Relaxed structures from a DFT study of these cases:
- an O vacancy near the interface of amorphous Al2O3 on amorphous InGa3Zn2O8
- an O vacancy with added NH near the interface of amorphous Al2O3 on amorphous InGa3Zn2O8

They can include metastable forms and reference structures, such as a clean host or a free molecule. Learned potentials proposed many of the starting structures, and made any amorphous part.

A periodic cell (Al52Ga30HIn10NO157Zn20), relaxed in r2SCAN:
271
Lattice="11 0 0 0 11 0 0 0 25.3497" pbc="T T T"
Ga 8.367 3.885 0.238
O 7.869 9.371 0.232
O 0.28 9.896 0.275
In 2.515 3.905 0.424
Zn 7.555 0.324 0.715
Zn 3.606 0.694 0.686
O 5.652 7.183 0.788
Ga 9.585 9.086 0.93
Ga 5.55 5.23 0.967
Ga 3.395 7.324 1.028
O 5.782 3.192 1.214
O 8.927 5.448 1.187
O 3.688 5.463 1.169
O 1.49 7.718 1.214
In 10.957 6.179 1.256
O 8.982 2.814 1.631
O 2.983 2.306 1.679
Zn 10.93 2.864 1.699
O 3.282 10.114 1.719
O 0.357 0.979 1.756
Zn 1.432 9.724 1.894
O 8.974 10.552 2.136
O 6.27 0.36 2.187
O 0.764 4.468 2.341
O 9.851 7.792 2.332
Ga 6.034 2.102 2.628
O 6.009 5.496 2.812
Zn 8.294 6.407 2.798
O 3.909 7.828 2.775
O 7.254 8 3.143
Ga 10.275 0.384 3.151
Zn 8.687 3.698 3.279
Ga 5.609 7.286 3.282
Ga 3.834 9.88 3.439
Ga 2.814 2.035 3.458
In 7.277 10.018 3.473
O 0.364 9.837 3.589
O 4.641 2.553 3.873
Zn 4.757 4.583 3.902
O 0.951 6.731 3.889
O 7.267 2.474 3.952
Ga 10.706 8.079 3.955
O 2.85 0.365 4.115
Ga 1.253 4.83 4.086
O 10.006 1.867 4.269
O 8.722 5.244 4.339
Zn 2.797 7.151 4.345
O 5.399 9.811 4.391
O 1.74 2.959 4.585
O 3.098 5.215 4.686
O 8.646 10.707 4.922
O 2.927 8.946 5.024
O 5.113 7.253 5.123
Zn 1.582 10.386 5.109
Ga 8.31 1.548 5.208
Ga 5.489 2.478 5.569
O 5.905 4.286 5.629
O 10.006 8.002 5.62
Zn 10.717 2.902 5.839
O 0.509 4.709 5.834
Ga 4.602 8.892 5.948
O 6.661 1.189 6.142
In 7.814 4.997 6.251
Zn 4.802 5.882 6.365
O 8.772 2.876 6.505
In 2.431 3.867 6.532
Zn 10.724 6.341 6.579
O 0.511 10.316 6.648
O 4.048 2.46 6.742
In 9.113 9.597 6.674
O 4.51 10.494 6.97
O 7.063 9.199 7.156
O 0.939 2.453 7.423
O 1.358 7.059 7.404
Ga 6.285 10.838 7.385
O 9.189 5.766 7.543
O 6.301 6.076 7.625
O 3.656 5.107 7.723
O 4.18 8.092 7.748
Ga 0.866 8.75 7.691
Zn 1.471 0.576 7.771
O 8.841 0.247 8.106
O 10.13 8.803 8.384
Ga 4.439 1.948 8.457
In 8.013 2.214 8.469
Ga 3.827 9.836 8.646
O 6.111 1.182 8.717
Zn 2.889 6.736 8.656
In 6.146 7.882 8.71
O 1.99 9.602 8.828
O 3.131 0.782 8.903
Ga 5.399 4.868 8.882
O 7.078 4.016 8.962
Ga 0.318 2.748 9.179
Zn 8.771 5.059 9.272
O 9.604 3.218 9.542
O 5.454 9.738 9.584
O 0.242 0.9 9.686
O 4.477 3.33 9.668
O 1.565 3.976 9.757
Ga 9.501 7.953 9.837
Ga 9.579 10.998 9.817
O 4.792 6.342 9.911
O 7.724 7.6 9.997
Zn 1.893 0.087 10.369
O 9.927 6.275 10.448
O 2.013 6.978 10.523
Zn 6.297 0.226 10.567
O 8.197 1.026 10.594
Ga 3.011 3.334 10.768
O 9.886 9.499 10.936
In 0.713 5.441 11.112
O 2.974 9.815 11.272
O 2.434 1.754 11.518
Zn 7.896 6.521 11.604
Ga 4.394 6.22 11.705
In 9.091 2.611 11.78
Ga 2.218 8.281 11.827
O 10.949 3.603 11.979
O 8.096 4.49 12.01
O 3.335 4.663 12.011
O 5.352 0.922 12.096
O 6.07 6.17 12.427
Zn 3.717 0.095 12.525
O 10.374 1.086 12.828
O 3.582 7.473 12.85
Ga 9.95 9.151 12.773
Ga 1.138 1.53 12.855
O 8.516 7.905 12.928
O 0.686 8.357 12.982
Al 6.834 4.78 13.171
O 0.787 5.702 13.239
O 5.676 3.51 13.444
O 2.03 0.045 13.52
Ga 6.259 1.741 13.456
O 8.082 1.927 13.604
Zn 3.814 4 13.749
Al 0.212 4.113 13.664
O 6.666 10.204 13.938
O 1.436 2.895 14.044
Ga 7.254 8.51 14.14
H 8.938 3.777 14.245
Al 0.753 7.095 14.275
O 9.721 10.003 14.381
Ga 9.445 0.913 14.581
N 9.717 4.262 14.68
O 7.375 5.56 14.713
Al 3.826 7.502 14.669
O 4.242 5.701 14.972
O 5.782 7.651 15.059
O 3.416 9.268 15.064
O 5.595 1.425 15.212
Al 2.049 10.453 15.162
Al 9.054 5.884 15.349
O 2.163 6.846 15.252
O 10.278 7.23 15.252
Al 6.539 10.938 15.509
O 3.335 3.441 15.579
Al 5.864 5.851 15.72
O 10.603 1.909 15.855
Al 1.531 2.542 15.863
Al 2.635 5.191 15.929
O 8.144 8.438 15.882
Al 9.919 8.954 15.908
O 8.181 0.362 16.025
O 2.329 0.958 16.032
O 0.686 9.608 16.002
Al 4.848 2.731 16.22
O 0.994 4.311 16.171
Al 9.873 3.504 16.458
O 5.857 4.164 16.517
O 5.758 9.823 16.594
Al 4.107 9.327 16.713
Al 6.608 8.222 16.817
O 8.162 2.858 17.015
O 9.016 5.165 16.98
O 4.219 7.652 17.112
O 6.73 6.414 17.22
Al 7.381 4.416 17.398
Al 8.102 1.216 17.569
O 2.936 10.177 17.592
O 4.403 1.943 17.692
O 2.779 5.352 17.67
Al 1.18 9.604 17.747
O 1.658 2.515 17.829
Al 2.781 1.002 17.924
O 10.259 9.091 18.088
O 10.415 3.439 18.236
Al 1.304 4.357 18.219
Al 3.007 7.019 18.213
O 1.507 7.955 18.232
O 6.644 0.62 18.359
O 7.026 8.566 18.502
O 0.995 0.175 18.604
O 9.492 0.815 18.564
Al 0.058 1.795 18.601
O 0.216 5.727 18.55
Al 9.575 5.055 18.97
Al 7.37 6.837 18.959
Al 10.862 7.417 18.958
O 7.599 4.786 19.116
O 9.11 6.858 19.142
Al 5.23 1.552 19.238
Al 6.498 10.073 19.417
Al 9.565 10.217 19.371
O 3.506 0.895 19.676
O 4.858 9.343 19.69
O 3.553 6.84 19.856
O 1.964 4.263 20.049
O 6.055 2.916 20.146
O 6.065 6.457 20.112
O 0.597 1.862 20.3
O 8.074 10.096 20.276
Al 1.108 0.111 20.498
Al 6.242 4.71 20.535
O 2.229 9.713 20.61
O 5.825 0.468 20.652
O 9.896 4.685 20.69
O 0.324 7.464 20.675
Al 5.021 7.832 20.694
Al 3.896 10.452 20.709
Al 3.028 5.484 20.826
O 10.566 10.271 20.788
Al 1.418 3.048 21.235
O 4.466 4.608 21.4
Al 6.667 1.831 21.499
Al 0.161 5.81 21.551
Al 1.852 8.124 21.552
O 6.365 8.571 21.677
O 3.707 8.214 21.939
Al 7.716 9.571 21.933
O 8.346 2.345 21.988
O 7.28 4.883 22.045
O 1.916 6.232 21.971
O 2.788 2.442 22.249
Al 8.965 4.214 22.154
O 1.123 0.357 22.299
O 0.529 3.979 22.41
O 4.026 10.932 22.51
Al 10.738 10.153 22.609
Al 4.22 3.397 22.672
O 9.205 9.05 22.75
O 9.884 6.027 22.777
O 7.207 0.093 22.894
O 5.718 2.472 22.861
Al 2.585 0.823 23.057
O 0.915 8.794 23.052
Al 8.539 1.358 23.478
Al 6.664 5.763 23.463
O 5.089 6.384 23.495
Al 4.299 7.906 23.535
Al 9.336 7.46 23.563
Al 5.477 10.794 23.56
O 10.044 0.481 23.885
O 9.33 3.773 23.954
Al 0.095 3.978 24.079
O 7.67 7.1 24.068
O 5.46 9.14 24.2
O 4.103 3.491 24.433
O 2.165 0.574 24.714
O 2.958 8.008 24.673
Al 5.768 2.61 24.777
O 6.699 4.567 24.837
Al 1.127 8.374 24.798
O 5.189 0.875 24.922
O 7.598 1.927 24.883
O 0.969 5.18 25.014
O 10.34 7.692 25.009
O 0.563 2.609 25.097
Al 6.665 8.183 25.095
Al 0.449 0.759 25.23

A periodic cell (Al52Ga30HIn10NO157Zn20), relaxed in r2SCAN:
271
Lattice="11 0 0 0 11 0 0 0 25.3497" pbc="T T T"
O 7.867 9.364 0.231
Ga 8.363 3.9 0.251
O 0.281 9.891 0.278
In 2.511 3.893 0.42
Zn 7.55 0.318 0.713
Zn 3.607 0.685 0.683
O 5.635 7.173 0.772
Ga 9.58 9.074 0.939
Ga 5.543 5.221 0.968
Ga 3.397 7.314 1.024
O 5.778 3.185 1.212
O 3.681 5.452 1.167
O 8.915 5.46 1.206
O 1.488 7.708 1.212
In 10.952 6.174 1.271
O 8.962 2.829 1.649
O 0.353 0.981 1.747
O 2.985 2.299 1.679
Zn 10.91 2.863 1.706
O 3.276 10.113 1.724
Zn 1.432 9.692 1.898
O 8.965 10.543 2.136
O 6.257 0.351 2.179
O 9.845 7.785 2.349
O 0.75 4.462 2.358
Ga 6.018 2.091 2.628
O 5.998 5.49 2.812
Zn 8.294 6.396 2.845
O 3.902 7.825 2.772
Ga 10.279 0.369 3.133
O 7.239 7.995 3.138
Zn 8.653 3.706 3.304
Ga 5.597 7.277 3.286
Ga 3.827 9.881 3.446
Ga 2.803 2.034 3.459
In 7.261 10.011 3.47
O 0.353 9.82 3.586
O 4.63 2.545 3.881
Zn 4.751 4.576 3.908
O 0.949 6.726 3.887
O 7.249 2.45 3.958
Ga 10.695 8.063 3.981
O 2.836 0.365 4.116
Ga 1.242 4.832 4.103
O 10.002 1.834 4.253
Zn 2.795 7.147 4.349
O 8.688 5.232 4.394
O 5.388 9.824 4.406
O 1.728 2.953 4.593
O 3.091 5.207 4.698
O 8.611 10.683 4.938
O 2.916 8.947 5.024
O 5.085 7.257 5.117
Zn 1.564 10.382 5.098
Ga 8.31 1.528 5.198
Ga 5.481 2.482 5.58
O 5.895 4.286 5.631
O 9.998 7.976 5.65
Zn 10.73 2.873 5.808
O 0.502 4.698 5.855
Ga 4.587 8.892 5.959
O 6.666 1.214 6.184
In 7.798 4.962 6.353
Zn 4.791 5.878 6.353
O 8.803 2.844 6.483
In 2.417 3.853 6.55
O 0.487 10.319 6.632
Zn 10.682 6.295 6.657
In 9.08 9.568 6.681
O 4.044 2.454 6.765
O 4.492 10.495 6.988
O 7.026 9.184 7.153
O 0.924 2.403 7.407
O 1.337 7.063 7.386
Ga 6.272 10.831 7.381
O 6.275 6.108 7.615
Zn 1.524 0.554 7.727
O 3.647 5.104 7.729
O 9.173 5.72 7.655
Ga 0.834 8.751 7.667
O 4.162 8.091 7.754
O 8.798 0.215 8.111
In 7.989 2.175 8.406
O 10.118 8.832 8.41
Ga 4.449 1.933 8.479
Zn 2.873 6.75 8.629
O 6.099 1.133 8.749
O 7.029 3.977 8.748
In 6.141 7.874 8.73
Ga 3.82 9.826 8.665
O 1.972 9.626 8.782
O 3.122 0.789 8.934
Ga 5.369 4.86 8.85
Ga 0.268 2.704 9.146
Zn 8.703 5.037 9.439
O 9.552 3.164 9.524
O 5.421 9.688 9.631
O 0.176 0.891 9.744
O 4.477 3.318 9.695
O 1.532 3.923 9.697
Ga 9.536 10.947 9.817
O 4.83 6.316 9.929
Ga 9.551 7.906 9.856
O 7.754 7.624 9.999
Zn 1.818 0.053 10.339
O 10.054 6.262 10.406
O 2.032 6.997 10.473
Zn 6.291 0.168 10.594
O 8.177 0.957 10.645
Ga 2.971 3.295 10.729
O 9.915 9.478 10.964
In 0.799 5.412 11.088
O 2.907 9.815 11.266
O 2.362 1.744 11.527
O 8.048 4.633 11.635
Zn 7.688 6.622 11.639
In 9.021 2.669 11.691
Ga 4.384 6.147 11.714
Ga 2.219 8.253 11.807
O 3.124 4.707 11.929
O 10.973 3.502 11.961
O 5.241 0.863 12.062
Zn 3.562 0.14 12.498
O 6.021 6.024 12.481
Ga 1.007 1.606 12.822
O 3.574 7.444 12.832
Ga 9.962 9.091 12.785
O 8.516 7.891 12.943
Al 6.886 4.503 13.035
O 0.696 8.318 12.977
O 10.187 1.251 13.066
O 0.735 5.67 13.225
Ga 6.026 1.875 13.335
O 7.668 2.695 13.304
O 5.343 3.588 13.305
O 1.85 0.075 13.499
Al 0.184 4.08 13.634
Zn 3.545 4.02 13.714
O 6.783 10.249 13.855
O 1.463 2.924 14.052
Ga 7.287 8.544 14.15
H 8.935 3.646 14.302
Al 0.744 7.06 14.259
O 9.807 9.926 14.429
O 7.411 5.464 14.594
Al 3.819 7.501 14.644
N 9.729 4.164 14.682
Ga 9.716 0.777 14.812
O 4.215 5.722 14.992
O 5.805 7.645 14.998
O 3.408 9.292 15.011
O 5.589 1.459 15.134
Al 2.029 10.467 15.129
O 2.146 6.859 15.248
O 10.269 7.174 15.241
Al 9.052 5.808 15.28
Al 6.571 10.994 15.402
O 3.31 3.47 15.625
Al 5.91 5.807 15.574
O 8.208 0.482 15.935
Al 1.6 2.567 15.897
O 8.145 8.469 15.891
O 2.38 0.961 16.005
O 10.716 1.883 16.004
Al 2.644 5.226 15.962
Al 9.947 8.863 15.967
O 0.713 9.609 16.02
Al 4.851 2.748 16.178
O 0.987 4.319 16.22
O 5.898 4.143 16.431
Al 9.944 3.538 16.494
O 5.788 9.86 16.481
Al 4.132 9.385 16.647
Al 6.565 8.206 16.768
O 9.046 5.175 16.948
O 8.212 2.881 17.034
O 6.739 6.388 17.136
O 4.258 7.72 17.098
Al 7.396 4.44 17.351
Al 8.117 1.241 17.557
O 2.981 10.194 17.59
O 4.451 1.946 17.661
O 2.793 5.393 17.694
Al 1.233 9.613 17.747
O 1.711 2.519 17.843
Al 2.829 1.014 17.919
O 10.262 9.073 18.054
Al 1.321 4.373 18.242
Al 3.056 7.064 18.213
O 1.533 7.968 18.241
O 6.669 0.604 18.319
O 10.451 3.451 18.267
O 9.508 0.796 18.529
O 6.989 8.556 18.45
O 1.014 0.171 18.597
Al 0.086 1.79 18.57
O 0.222 5.74 18.557
Al 7.369 6.835 18.909
Al 9.577 5.071 18.971
Al 10.875 7.423 18.957
O 7.606 4.808 19.078
O 9.11 6.875 19.121
Al 5.269 1.558 19.217
Al 9.574 10.205 19.349
Al 6.509 10.065 19.389
O 3.55 0.906 19.657
O 4.875 9.349 19.7
O 3.573 6.856 19.861
O 6.084 2.927 20.126
O 1.967 4.271 20.054
O 6.077 6.465 20.086
O 8.082 10.052 20.246
O 0.607 1.861 20.283
Al 1.104 0.115 20.493
Al 6.256 4.722 20.519
O 5.872 0.48 20.626
O 2.238 9.726 20.6
O 9.892 4.705 20.691
O 0.328 7.48 20.674
Al 5.036 7.835 20.701
Al 3.905 10.461 20.697
Al 3.038 5.493 20.821
O 10.566 10.271 20.774
Al 1.411 3.051 21.233
O 4.475 4.607 21.384
Al 6.682 1.846 21.49
Al 0.162 5.823 21.55
Al 1.86 8.134 21.552
O 6.372 8.56 21.691
O 3.709 8.226 21.941
Al 7.722 9.565 21.919
O 8.359 2.35 21.994
O 7.286 4.889 22.037
O 1.92 6.237 21.963
O 2.787 2.447 22.241
Al 8.975 4.226 22.162
O 1.125 0.358 22.291
O 0.516 3.976 22.41
O 4.039 10.946 22.492
Al 10.739 10.152 22.605
Al 4.225 3.399 22.662
O 9.21 9.048 22.742
O 5.725 2.476 22.849
O 9.888 6.035 22.777
O 7.215 0.086 22.885
Al 2.59 0.826 23.048
O 0.918 8.797 23.051
Al 8.539 1.348 23.477
Al 6.661 5.76 23.459
O 5.086 6.38 23.473
Al 4.298 7.903 23.535
Al 9.331 7.463 23.567
Al 5.484 10.791 23.551
O 10.048 0.477 23.879
O 9.326 3.793 23.966
Al 0.092 3.979 24.084
O 7.666 7.095 24.069
O 5.455 9.14 24.2
O 4.103 3.488 24.424
O 2.168 0.573 24.705
O 2.955 8 24.671
Al 5.77 2.607 24.771
O 6.694 4.563 24.834
Al 1.124 8.369 24.798
O 5.187 0.874 24.91
O 7.6 1.919 24.882
O 0.965 5.178 25.022
O 10.335 7.69 25.014
O 0.56 2.607 25.098
Al 6.661 8.179 25.095
Al 0.453 0.754 25.229

A periodic cell (Al52Ga30HIn10NO157Zn20), relaxed in r2SCAN:
271
Lattice="11 0 0 0 11 0 0 0 25.3497" pbc="T T T"
Ga 8.368 3.875 0.228
O 7.872 9.363 0.232
O 0.285 9.893 0.275
In 2.511 3.895 0.429
Zn 7.565 0.317 0.697
Zn 3.611 0.679 0.674
O 5.655 7.18 0.791
Ga 9.589 9.074 0.929
Ga 5.548 5.219 0.957
Ga 3.402 7.32 1.015
O 5.782 3.174 1.207
O 8.94 5.437 1.168
O 3.689 5.459 1.16
In 10.966 6.171 1.241
O 1.496 7.713 1.204
O 8.977 2.799 1.623
O 2.989 2.288 1.674
Zn 10.923 2.857 1.691
O 3.289 10.111 1.726
O 0.367 0.975 1.755
Zn 1.441 9.708 1.893
O 8.988 10.54 2.135
O 6.274 0.328 2.163
O 0.78 4.455 2.32
O 9.864 7.777 2.332
Ga 6.033 2.068 2.61
O 6.016 5.472 2.798
Zn 8.307 6.381 2.784
O 3.92 7.821 2.765
Ga 10.295 0.364 3.147
O 7.269 7.976 3.138
Zn 8.672 3.654 3.281
Ga 5.62 7.263 3.259
Ga 2.814 1.996 3.449
Ga 3.845 9.859 3.445
In 7.287 9.996 3.457
O 0.378 9.817 3.598
O 7.267 2.409 3.949
O 4.645 2.51 3.861
Zn 4.777 4.543 3.89
O 0.974 6.712 3.877
Ga 10.723 8.053 3.956
O 2.848 0.334 4.132
Ga 1.268 4.81 4.067
O 10.009 1.83 4.276
O 8.725 5.211 4.32
Zn 2.825 7.121 4.329
O 5.416 9.793 4.393
O 1.741 2.934 4.566
O 3.114 5.183 4.661
O 8.649 10.655 4.931
O 2.953 8.908 5.034
O 5.133 7.219 5.104
Zn 1.596 10.326 5.13
Ga 8.32 1.498 5.215
Ga 5.503 2.424 5.552
O 5.918 4.233 5.611
O 10.056 7.972 5.638
Zn 10.715 2.899 5.83
O 0.531 4.693 5.818
Ga 4.635 8.852 5.949
O 6.677 1.148 6.16
In 7.825 4.966 6.233
Zn 4.833 5.844 6.348
O 8.777 2.849 6.491
In 2.451 3.83 6.501
Zn 10.751 6.302 6.607
O 4.05 2.399 6.716
In 9.115 9.535 6.677
O 0.56 10.266 6.701
O 4.548 10.442 6.991
O 7.084 9.129 7.202
O 0.95 2.445 7.414
Ga 6.326 10.786 7.405
O 9.198 5.724 7.521
O 1.341 7.02 7.506
O 6.327 6.014 7.606
Zn 1.489 0.582 7.745
O 3.678 5.054 7.688
O 4.226 8.04 7.741
Ga 0.855 8.719 7.78
O 8.817 0.221 8.063
Ga 4.432 1.881 8.43
In 8.015 2.194 8.453
O 10.1 8.815 8.455
Zn 2.946 6.69 8.621
O 6.109 1.135 8.724
Ga 3.855 9.763 8.655
In 6.186 7.794 8.759
O 3.122 0.71 8.876
Ga 5.427 4.799 8.871
O 2.033 9.468 8.931
O 7.107 3.981 9.007
Ga 0.344 2.733 9.176
Zn 8.778 5.101 9.288
O 9.624 3.197 9.516
O 4.482 3.266 9.639
O 5.482 9.666 9.618
O 0.237 0.86 9.656
O 1.611 3.939 9.764
Ga 9.578 10.925 9.759
O 4.823 6.275 9.865
Ga 9.499 7.874 9.906
O 7.772 7.279 10.021
O 10.138 6.231 10.34
Zn 1.881 0.032 10.351
Zn 6.276 0.21 10.575
O 8.201 0.974 10.56
O 2.291 6.883 10.7
Ga 3.053 3.281 10.782
O 9.836 9.463 10.947
In 0.808 5.386 11.157
O 2.991 9.834 11.322
O 2.413 1.719 11.505
Ga 4.126 6.296 11.59
In 9.134 2.575 11.658
Zn 7.757 6.335 11.791
Ga 2.222 8.341 11.935
O 0.001 3.524 11.973
O 3.381 4.598 12.036
O 5.312 0.979 12.076
O 8.185 4.451 12.086
O 5.863 6.384 12.35
Zn 3.649 0.189 12.539
O 10.301 1.06 12.802
Ga 1.064 1.59 12.817
Ga 9.921 9.161 12.787
O 8.476 7.923 12.921
O 3.517 7.495 12.967
O 0.648 8.348 12.993
H 5.802 6.744 13.243
O 0.686 5.674 13.259
O 1.945 0.084 13.507
Ga 6.223 1.731 13.457
O 8.064 2.088 13.626
O 6.001 3.567 13.643
Al 0.063 4.09 13.692
Zn 4.198 4.176 13.726
Al 7.792 4.068 13.789
O 6.701 10.314 13.932
O 1.291 2.876 14.08
Ga 7.312 8.624 14.166
Al 0.722 7.075 14.282
O 9.7 10.024 14.393
Ga 9.445 0.955 14.587
N 9.538 4.23 14.653
O 7.426 5.642 14.72
Al 3.774 7.547 14.783
O 4.264 5.759 14.997
O 5.816 7.691 14.994
O 3.382 9.338 15.073
Al 2.01 10.505 15.145
O 5.544 1.426 15.216
O 2.123 6.829 15.265
O 10.269 7.268 15.284
Al 9.096 5.892 15.382
O 3.35 3.471 15.478
Al 6.522 10.985 15.533
Al 5.915 5.872 15.671
Al 1.498 2.554 15.848
O 10.562 1.904 15.891
Al 2.631 5.163 15.883
O 8.146 8.531 15.911
Al 9.928 8.994 15.941
O 8.162 0.426 16.016
O 2.324 0.986 16.035
O 0.678 9.656 16.013
Al 4.827 2.773 16.196
O 0.984 4.316 16.174
Al 9.803 3.507 16.422
O 5.856 4.199 16.506
O 5.747 9.833 16.58
Al 4.085 9.393 16.714
Al 6.621 8.255 16.817
O 8.111 2.884 17.039
O 9 5.185 17.011
O 4.141 7.686 16.996
O 6.703 6.459 17.216
Al 7.353 4.45 17.42
Al 8.083 1.243 17.58
O 2.778 5.352 17.632
O 2.935 10.22 17.632
O 4.391 1.996 17.683
O 1.641 2.533 17.824
Al 1.182 9.638 17.753
Al 2.773 1.047 17.922
O 10.244 9.116 18.076
O 10.39 3.457 18.214
Al 1.288 4.375 18.179
Al 2.981 7.023 18.158
O 1.493 7.98 18.215
O 6.618 0.631 18.345
O 0.215 5.751 18.541
O 7.006 8.592 18.509
O 0.968 0.198 18.608
O 9.469 0.838 18.571
Al 0.037 1.822 18.591
Al 9.572 5.074 18.948
Al 10.852 7.439 18.946
Al 7.36 6.863 18.964
O 7.574 4.828 19.127
O 9.102 6.883 19.132
Al 5.219 1.585 19.227
Al 6.484 10.098 19.428
Al 9.557 10.239 19.367
O 3.499 0.938 19.672
O 4.837 9.372 19.672
O 3.552 6.857 19.799
O 1.961 4.278 20.023
O 6.051 2.941 20.136
O 6.058 6.489 20.124
O 0.579 1.885 20.295
O 8.066 10.118 20.273
Al 1.088 0.136 20.496
Al 6.231 4.737 20.537
O 5.817 0.496 20.644
O 2.219 9.739 20.604
O 9.888 4.703 20.672
O 0.309 7.492 20.664
Al 5.002 7.86 20.672
Al 3.881 10.486 20.691
Al 3.023 5.506 20.785
O 10.553 10.287 20.788
Al 1.417 3.071 21.216
O 4.456 4.631 21.388
Al 6.66 1.858 21.488
Al 0.152 5.827 21.53
Al 1.84 8.143 21.538
O 6.338 8.62 21.661
O 1.909 6.247 21.934
O 3.694 8.207 21.922
Al 7.712 9.586 21.928
O 8.342 2.355 21.979
O 7.278 4.893 22.042
Al 8.968 4.229 22.143
O 2.781 2.459 22.241
O 1.113 0.374 22.297
O 0.521 3.993 22.394
O 4.018 10.94 22.497
Al 10.731 10.162 22.606
Al 4.211 3.42 22.665
O 9.198 9.055 22.744
O 9.878 6.036 22.762
O 7.205 0.101 22.892
O 5.712 2.494 22.851
Al 2.58 0.838 23.048
O 0.911 8.804 23.046
Al 8.536 1.365 23.466
Al 6.663 5.763 23.464
O 5.09 6.388 23.499
Al 4.295 7.907 23.517
Al 5.473 10.79 23.541
Al 9.332 7.466 23.555
O 10.037 0.481 23.885
O 9.332 3.776 23.943
Al 0.099 3.975 24.066
O 7.666 7.104 24.06
O 5.455 9.139 24.193
O 4.098 3.496 24.429
O 2.166 0.572 24.706
O 2.959 8.009 24.662
Al 5.762 2.607 24.765
O 6.698 4.566 24.836
Al 1.129 8.377 24.789
O 5.185 0.874 24.902
O 7.597 1.931 24.874
O 0.976 5.176 24.999
O 10.341 7.692 25.002
O 0.56 2.605 25.09
Al 6.66 8.183 25.091
Al 0.452 0.755 25.226
